Relaxed structures: F-43m ZnTe(100) on Fm-3m MgSe(100)

4 cells of ZnTe(100) on 5 of MgSe(100), with [01-1] along [01-3]; the film is strained by +0.1% and +0.1% in the plane and −0.2% along its normal. The learned potential PET-MAD placed the film on the substrate, for up to three pairs of terminations. DFT then relaxed up to 6 Å on each side of the interface, with the rest of the substrate held and the rest of the film rigid, and the same atoms of each slab alone.

The interface (35 Mg, 35 Se, 24 Te and 24 Zn atoms), relaxed in r2SCAN+rVV10:
118
Lattice="3.8544 7.7089 0 -7.7089 3.8544 0 0 0 50.4" pbc="T T F"
Se -1.921 1.92 7.62
Se -5.775 5.774 7.62
Se -1.921 5.774 7.62
Se 1.933 5.774 7.62
Se -1.921 9.629 7.62
Mg -3.849 3.851 7.833
Mg 0.005 3.851 7.833
Mg -3.849 7.705 7.833
Mg 0.005 7.705 7.833
Mg -3.849 11.56 7.833
Mg -1.926 1.928 10.357
Mg -5.781 5.783 10.357
Mg -1.926 5.783 10.357
Mg 1.928 5.783 10.357
Mg -1.926 9.637 10.357
Se -3.856 3.852 10.464
Se -0.002 3.852 10.464
Se -3.856 7.706 10.464
Se -0.002 7.706 10.464
Se 3.853 7.706 10.464
Mg 0 0 13.152
Se -1.927 1.927 13.152
Mg -3.854 3.854 13.152
Mg 0 3.854 13.152
Se -5.782 5.782 13.152
Se -1.927 5.782 13.152
Se 1.927 5.782 13.152
Mg -3.854 7.709 13.152
Mg 0 7.709 13.152
Se -1.927 9.636 13.152
Se 0 0 15.877
Mg -1.927 1.927 15.877
Se -3.854 3.854 15.877
Se 0 3.854 15.877
Mg -5.782 5.782 15.877
Mg -1.927 5.782 15.877
Mg 1.927 5.782 15.877
Se -3.854 7.709 15.877
Se 0 7.709 15.877
Mg -1.927 9.636 15.877
Mg 0 0 18.602
Se -1.927 1.927 18.602
Mg -3.854 3.854 18.602
Mg 0 3.854 18.602
Se -5.782 5.782 18.602
Se -1.927 5.782 18.602
Se 1.927 5.782 18.602
Mg -3.854 7.709 18.602
Mg 0 7.709 18.602
Se -1.927 9.636 18.602
Se 0.028 3.826 21.261
Mg -5.771 5.762 21.335
Mg -1.949 5.751 21.345
Mg 1.95 5.818 21.344
Se -3.854 7.711 21.302
Se -0.027 7.742 21.261
Mg -1.937 9.661 21.335
Mg -1.927 1.93 21.394
Se -3.898 3.849 21.404
Se -7.664 3.865 21.404
Mg -0.037 3.914 23.856
Mg -3.854 7.713 23.945
Mg 0.038 7.657 23.857
Se -1.906 5.783 23.973
Se 1.907 5.788 23.972
Se -1.927 1.931 24.063
Mg -3.764 3.852 24.301
Se -5.752 5.852 24.285
Mg 3.766 7.721 24.298
Se -1.956 9.574 24.285
Zn -6.389 6.466 26.711
Zn -1.318 8.964 26.71
Te -0.121 0.637 27.364
Te -3.733 3.231 27.364
Te 2.017 4.896 27.499
Te -2.016 6.681 27.5
Zn -1.927 1.934 28.906
Zn -5.782 3.862 28.974
Zn 0.001 5.788 28.997
Zn -3.854 7.716 29.088
Te -0.965 3.834 30.484
Te -4.841 5.766 30.536
Te 0.965 7.743 30.484
Te -2.867 9.666 30.536
Zn 0.964 2.898 32.032
Zn -2.891 4.825 32.032
Zn 2.891 6.752 32.032
Zn -0.964 8.679 32.032
Te 0 0.971 33.551
Te -3.854 2.898 33.551
Te 1.927 4.825 33.551
Te -1.927 6.752 33.551
Zn -1.927 1.934 35.07
Zn -5.782 3.861 35.07
Zn 0 5.788 35.07
Zn -3.854 7.716 35.07
Te -0.964 3.861 36.588
Te -4.818 5.788 36.588
Te 0.964 7.716 36.588
Te -2.891 9.643 36.588
Zn 0.964 2.898 38.107
Zn -2.891 4.825 38.107
Zn 2.891 6.752 38.107
Zn -0.964 8.679 38.107
Te -0.008 0.959 39.627
Te -3.85 2.912 39.627
Te 1.931 4.839 39.627
Te -1.936 6.741 39.627
Zn -1.929 1.936 41.162
Zn -5.785 3.863 41.163
Zn -0.003 5.79 41.163
Zn -3.856 7.718 41.162
Te -5.077 5.92 42.749
Te 0.705 7.847 42.749
Te -0.722 3.741 42.753
Zn -2.901 4.829 42.8
Zn 2.881 6.756 42.8
Te -2.649 9.523 42.753

The strained slab of F-43m ZnTe(100) alone (24 Te and 24 Zn atoms), relaxed in r2SCAN+rVV10:
48
Lattice="3.8544 7.7089 0 -7.7089 3.8544 0 0 0 28.8" pbc="T T F"
Te -0.128 0.716 6.714
Zn 0.964 2.902 6.651
Te -3.725 3.159 6.714
Te 2.057 5.087 6.714
Te -2.056 6.497 6.714
Zn -0.963 8.683 6.651
Zn -1.928 1.936 8.297
Zn -5.782 3.863 8.297
Zn 0 5.79 8.297
Zn -3.855 7.718 8.297
Te -0.951 3.856 9.841
Te -4.832 5.797 9.842
Te 0.95 7.724 9.841
Te -2.878 9.638 9.841
Zn 0.962 2.898 11.36
Zn -2.892 4.825 11.36
Zn 2.89 6.753 11.36
Zn -0.965 8.68 11.36
Te -0.001 0.971 12.879
Te -3.856 2.898 12.879
Te 1.926 4.825 12.879
Te -1.929 6.753 12.879
Zn -1.929 1.935 14.398
Zn -5.783 3.862 14.398
Zn -0.001 5.789 14.398
Zn -3.856 7.716 14.398
Te -0.965 3.862 15.916
Te -4.819 5.789 15.916
Te 0.962 7.716 15.916
Te -2.892 9.643 15.916
Zn 0.962 2.898 17.435
Zn -2.892 4.825 17.435
Zn 2.89 6.753 17.435
Zn -0.965 8.68 17.435
Te -0.01 0.96 18.954
Te -3.852 2.913 18.954
Te 1.93 4.84 18.954
Te -1.937 6.741 18.954
Zn -1.93 1.936 20.49
Zn -5.786 3.863 20.491
Zn -0.004 5.791 20.491
Zn -3.857 7.718 20.49
Te -0.723 3.742 22.081
Zn -2.903 4.829 22.128
Te -5.079 5.92 22.077
Zn 2.879 6.756 22.128
Te 0.703 7.848 22.077
Te -2.651 9.523 22.081

The interface (35 Mg, 35 Se, 24 Te and 24 Zn atoms), relaxed in r2SCAN+rVV10:
118
Lattice="3.8544 7.7089 0 -7.7089 3.8544 0 0 0 51.84" pbc="T T F"
Se -1.921 1.92 6.637
Se -5.775 5.774 6.637
Se -1.921 5.774 6.637
Se 1.933 5.774 6.637
Se -1.921 9.629 6.637
Mg -3.849 3.851 6.85
Mg 0.005 3.851 6.85
Mg -3.849 7.705 6.85
Mg 0.005 7.705 6.85
Mg -3.849 11.56 6.85
Mg -1.926 1.928 9.374
Mg -5.781 5.783 9.374
Mg -1.926 5.783 9.374
Mg 1.928 5.783 9.374
Mg -1.926 9.637 9.374
Se -3.856 3.852 9.48
Se -0.002 3.852 9.48
Se -3.856 7.706 9.48
Se -0.002 7.706 9.48
Se 3.853 7.706 9.48
Mg 0 0 12.168
Se -1.927 1.927 12.168
Mg -3.854 3.854 12.168
Mg 0 3.854 12.168
Se -5.782 5.782 12.168
Se -1.927 5.782 12.168
Se 1.927 5.782 12.168
Mg -3.854 7.709 12.168
Mg 0 7.709 12.168
Se -1.927 9.636 12.168
Se 0 0 14.894
Mg -1.927 1.927 14.894
Se -3.854 3.854 14.894
Se 0 3.854 14.894
Mg -5.782 5.782 14.894
Mg -1.927 5.782 14.894
Mg 1.927 5.782 14.894
Se -3.854 7.709 14.894
Se 0 7.709 14.894
Mg -1.927 9.636 14.894
Mg 0 0 17.619
Se -1.927 1.927 17.619
Mg -3.854 3.854 17.619
Mg 0 3.854 17.619
Se -5.782 5.782 17.619
Se -1.927 5.782 17.619
Se 1.927 5.782 17.619
Mg -3.854 7.709 17.619
Mg 0 7.709 17.619
Se -1.927 9.636 17.619
Se -3.857 3.843 20.305
Se 0.007 3.85 20.314
Se -3.859 7.724 20.309
Se 0.007 7.718 20.331
Mg -1.922 1.926 20.419
Mg -5.779 5.777 20.398
Mg -1.925 5.784 20.366
Mg 1.923 5.79 20.426
Se 3.848 7.709 20.356
Mg -1.932 9.64 20.42
Mg -3.857 3.849 22.915
Mg 0.006 3.85 22.93
Mg -3.854 7.723 22.919
Mg -0.003 7.713 22.966
Mg 3.848 7.705 23.018
Se -5.751 5.79 23.124
Se -1.935 5.771 23.052
Se -1.93 1.944 23.19
Se 1.911 5.776 23.208
Se -1.928 9.635 23.184
Te 0.423 1.129 26.406
Te -1.574 6.635 26.454
Zn -1.073 1.606 28.345
Zn -5.934 4.133 28.327
Zn -0.175 5.983 28.404
Zn -2.918 7.439 28.391
Te -2.515 9.653 29.746
Te -0.61 3.793 29.778
Te -4.44 5.774 29.764
Te 1.324 7.666 29.769
Zn 1.348 2.885 31.3
Zn -2.532 4.777 31.3
Zn 3.255 6.708 31.304
Zn -0.592 8.68 31.296
Te 0.368 0.944 32.816
Te -3.486 2.871 32.816
Te 2.295 4.799 32.816
Te -1.559 6.726 32.816
Zn -1.559 1.908 34.335
Zn -5.414 3.835 34.335
Zn 0.368 5.762 34.335
Zn -3.486 7.689 34.335
Te -0.596 3.835 35.854
Te -4.45 5.762 35.854
Te 1.331 7.689 35.854
Te -2.523 9.617 35.854
Zn 1.332 2.871 37.373
Zn -2.523 4.799 37.373
Zn 3.259 6.726 37.373
Zn -0.596 8.653 37.373
Te 0.368 0.944 38.891
Te -3.486 2.871 38.891
Te 2.295 4.799 38.891
Te -1.559 6.726 38.891
Zn -1.54 1.896 40.401
Zn -5.433 3.845 40.4
Zn 0.349 5.773 40.4
Zn -3.468 7.678 40.401
Te -0.6 3.837 41.934
Te -4.453 5.763 41.938
Te 1.328 7.691 41.938
Te -2.527 9.618 41.934
Zn 1.584 3.389 43.326
Zn -2.784 4.28 43.328
Zn 2.997 6.208 43.328
Zn -0.343 9.17 43.326
Te -3.502 2.876 45.252
Te 2.28 4.803 45.252

The strained slab of F-43m ZnTe(100) alone (24 Te and 24 Zn atoms), relaxed in r2SCAN+rVV10:
48
Lattice="3.8544 7.7089 0 -7.7089 3.8544 0 0 0 32" pbc="T T F"
Te 0.363 0.933 6.579
Te -1.564 6.714 6.579
Zn -1.037 1.645 8.504
Zn -5.936 4.095 8.504
Zn -0.155 6.022 8.504
Zn -2.964 7.427 8.504
Te -0.596 3.832 9.912
Te -4.452 5.76 9.912
Te 1.33 7.688 9.912
Te -2.524 9.614 9.912
Zn 1.338 2.884 11.447
Zn -2.536 4.773 11.446
Zn 3.246 6.7 11.446
Zn -0.589 8.666 11.447
Te 0.364 0.938 12.963
Te -3.49 2.865 12.963
Te 2.292 4.792 12.963
Te -1.563 6.72 12.963
Zn -1.563 1.902 14.482
Zn -5.417 3.829 14.482
Zn 0.364 5.756 14.482
Zn -3.49 7.683 14.482
Te -0.599 3.829 16
Te -4.454 5.756 16
Te 1.328 7.683 16
Te -2.526 9.61 16
Zn 1.328 2.865 17.519
Zn -2.526 4.792 17.519
Zn 3.255 6.72 17.519
Zn -0.599 8.647 17.519
Te 0.364 0.938 19.038
Te -3.49 2.865 19.038
Te 2.292 4.792 19.038
Te -1.563 6.72 19.038
Zn -1.544 1.89 20.548
Zn -5.436 3.839 20.547
Zn 0.346 5.766 20.547
Zn -3.471 7.671 20.548
Te -0.604 3.83 22.081
Te -4.457 5.757 22.084
Te 1.325 7.684 22.084
Te -2.531 9.612 22.081
Zn 1.581 3.382 23.472
Zn -2.788 4.274 23.474
Zn 2.994 6.201 23.474
Zn -0.347 9.164 23.472
Te -3.505 2.869 25.399
Te 2.277 4.797 25.399
